Relaxed structures from a DFT study of the gas-phase abstraction InF3 + SiH3 → InF2 + SiH3F

They can include metastable forms and fragments. Learned potentials proposed many of the starting structures.

The products' complex (3 F, 3 H, 1 In and 1 Si atoms, doublet), relaxed in ωB97X-D3(BJ):
8
pbc="F F F"
In -1.243 -1.929 0.105
F -1.309 -0.345 1.301
F 0.772 -0.739 -0.395
F -2.043 -1.56 -1.646
Si 0.896 0.839 0.09
H 1.134 0.863 1.544
H 2.098 1.31 -0.638
H -0.304 1.561 -0.361
